Relaxed point defects in GaZnPS (Pmn21)

Each is one defect in a periodic cell, named by the atoms that it adds and removes. Nearby atoms may have rearranged, and its site needn't be the most stable one. Unless it was free, the lattice is the bulk crystal's, which may come from another functional.

Cu in place of one Zn atom (CuGa12P12S12Zn11, charge +1, atomic moments summing to 1.4 μB), relaxed in r2SCAN:
48
Lattice="3.832 -7.6756 5.4299 3.832 -7.6756 -5.4299 7.664 7.6756 0" pbc="T T T"
P 5.764 -6.708 -4.066
S 5.733 -2.858 -4.05
S 9.59 -2.886 -3.989
Ga 5.725 -8.631 -2.697
Zn 5.733 -4.815 -2.694
Zn 9.576 -4.84 -2.671
Ga 5.736 -0.908 -2.726
Ga 9.568 -0.902 -2.722
Zn 9.564 2.859 -2.685
P 3.834 -0.992 -1.378
P 7.669 -0.994 -1.369
P 11.488 -0.995 -1.361
S 7.683 -12.431 -1.28
P 7.684 -8.73 -1.346
S 3.83 -4.781 -1.3
S 7.657 -4.817 -1.291
S 11.498 -4.792 -1.284
S 7.657 2.887 -1.283
Ga 7.655 -14.425 0.001
Zn 11.5 -10.509 0.046
Ga 3.815 -6.752 -0.02
Ga 7.649 -6.79 0.014
Ga 11.487 -6.769 -0.017
Zn 3.842 -2.833 0.044
Zn 7.676 -2.849 0.045
Ga 3.822 0.903 -0.007
Ga 7.644 0.917 -0.001
Zn 7.657 4.85 0.038
Cu 7.659 -10.537 0.074
Zn 11.504 -2.845 0.063
P 5.734 -6.693 1.332
P 9.588 -6.691 1.334
P 13.409 -6.684 1.337
P 5.74 0.974 1.347
P 9.58 0.985 1.33
S 5.775 -10.542 1.411
S 1.922 -2.903 1.433
S 5.763 -2.898 1.426
S 9.59 -2.889 1.439
Ga 5.74 -8.586 2.706
Ga 5.747 -0.93 2.714
Ga 9.577 -0.902 2.706
Zn 5.739 -4.84 2.763
Zn 9.572 -4.836 2.759
Zn 9.583 2.831 2.774
P 7.674 -0.99 4.051
P 11.495 -0.975 4.052
S 7.668 -4.799 4.152

Cu in place of one Zn atom (CuGa12P12S12Zn11, atomic moments summing to 0.7 μB), loosely relaxed in r2SCAN:
48
Lattice="3.832 -7.6756 5.4299 3.832 -7.6756 -5.4299 7.664 7.6756 0" pbc="T T T"
P 5.761 -6.713 -4.075
S 9.587 -2.885 -3.998
Ga 5.747 -8.61 -2.686
Zn 5.723 -4.806 -2.724
Zn 9.578 -4.841 -2.676
Ga 5.735 -0.915 -2.746
Ga 9.572 -0.904 -2.725
Zn 9.564 2.858 -2.707
P 3.828 -0.986 -1.396
P 7.661 -0.985 -1.388
P 11.488 -0.982 -1.368
P 7.689 -8.693 -1.326
S 3.825 -4.783 -1.301
S 7.646 -4.773 -1.308
S 11.501 -4.788 -1.284
S 7.661 2.883 -1.29
S 7.686 -12.479 -1.241
Ga 7.663 -14.463 -0.01
Cu 7.648 -10.514 0.029
Zn 11.49 -10.498 0.039
Ga 3.819 -6.753 -0.008
Ga 7.642 -6.756 -0.025
Ga 11.488 -6.769 -0.012
Zn 3.837 -2.827 0.034
Zn 7.656 -2.826 0.041
Ga 3.828 0.904 -0.012
Ga 7.65 0.911 -0.008
Zn 7.666 4.838 0.039
Zn 11.506 -2.832 0.053
P 5.741 -6.683 1.333
P 9.575 -6.689 1.325
P 13.413 -6.694 1.331
P 5.741 0.984 1.336
P 9.573 0.992 1.333
S 5.77 -10.552 1.404
S 9.548 -10.53 1.362
S 1.928 -2.901 1.438
S 5.747 -2.886 1.431
S 9.58 -2.888 1.423
Ga 5.74 -8.6 2.685
Zn 9.571 -4.839 2.75
Ga 5.733 -0.906 2.723
Ga 9.58 -0.908 2.702
Zn 5.725 -4.84 2.773
Zn 9.608 2.829 2.787
P 7.67 -0.98 4.042
P 11.493 -1 4.041
S 7.668 -4.791 4.149

Cu in place of one Zn atom (CuGa24P24S24Zn23, charge -1), relaxed in r2SCAN:
96
Lattice="0 7.6756 -10.8598 0 -7.6756 -10.8598 -11.496 7.6756 0" pbc="T T T"
P -1.908 0.989 -20.38
S -5.754 4.789 -20.291
Zn -5.751 2.833 -18.966
Zn -1.922 2.872 -18.99
Ga -9.579 6.772 -19.006
P -11.494 6.695 -17.665
P -7.664 6.693 -17.662
S -7.667 2.883 -17.572
S -3.837 2.887 -17.57
S -0.001 2.884 -17.579
Ga -3.831 0.913 -16.285
Ga 0 0.919 -16.289
Zn -3.83 4.849 -16.251
Ga -7.663 8.585 -16.282
Zn -11.492 4.843 -16.245
Zn -7.673 4.84 -16.244
P -1.916 0.976 -14.953
P -9.579 8.652 -14.953
S -1.911 -2.887 -14.857
P -5.75 0.978 -14.95
S -9.579 4.79 -14.856
S -5.747 4.788 -14.855
S -1.915 4.787 -14.855
Ga -5.739 -0.91 -13.564
Ga -5.753 6.763 -13.561
Ga -1.908 6.768 -13.572
Ga -1.874 -0.908 -13.549
Zn -9.626 2.832 -13.518
Zn -5.765 2.826 -13.529
Zn -1.918 2.823 -13.534
Ga -9.618 6.77 -13.547
Zn -9.587 10.5 -13.537
P 0.001 -1.057 -12.194
P -7.663 -0.979 -12.236
P -3.822 -0.984 -12.237
P -7.67 6.689 -12.234
P -3.828 6.698 -12.235
P -11.493 14.373 -12.229
S 0 -4.757 -12.119
S -7.673 2.882 -12.143
S -3.837 2.887 -12.142
S -0.002 2.884 -12.141
S -7.665 10.562 -12.145
Ga -7.668 0.912 -10.852
Ga -3.825 0.901 -10.856
Ga -11.493 0.952 -10.886
Ga -11.495 8.536 -10.888
Ga -7.668 8.578 -10.857
Ga -3.824 8.592 -10.854
Zn -3.797 -2.829 -10.802
Cu -0.007 -2.825 -10.814
Zn -7.707 4.841 -10.8
Zn -3.825 4.848 -10.819
Zn 0 4.839 -10.826
Zn -7.669 12.521 -10.821
P -9.584 0.986 -9.518
P -5.745 0.978 -9.52
P -1.909 0.965 -9.524
P -9.585 8.64 -9.526
P -5.747 8.655 -9.522
S -1.895 -2.882 -9.446
S -9.606 4.789 -9.443
S -5.744 4.79 -9.433
S -1.911 4.784 -9.422
S -9.583 12.46 -9.424
Ga -1.915 -0.949 -8.163
Ga -9.581 6.725 -8.166
Ga -5.747 -0.915 -8.139
Zn -5.749 2.834 -8.107
Zn -1.922 2.811 -8.111
Zn -9.575 2.869 -8.126
Ga -5.746 6.762 -8.142
Ga -1.911 6.775 -8.149
Zn -9.582 10.487 -8.114
P -3.832 -0.977 -6.805
P -11.495 6.688 -6.811
P -7.663 6.695 -6.808
P -3.828 6.698 -6.807
S -7.658 2.882 -6.709
S -3.834 2.888 -6.709
S -0.001 2.887 -6.718
Zn 0.001 -2.837 -5.398
Ga -3.829 0.907 -5.423
Ga -0.001 0.9 -5.439
Zn -7.662 4.844 -5.396
Zn -3.819 4.852 -5.385
Ga -7.668 8.579 -5.427
P -5.746 0.979 -4.085
P -1.911 0.983 -4.091
P -9.584 8.658 -4.093
S -9.577 4.788 -3.999
S -5.745 4.792 -3.999
Zn -5.739 2.837 -2.671
Zn -1.872 2.833 -2.657
Ga -9.583 6.767 -2.713
S -3.826 2.887 -1.286
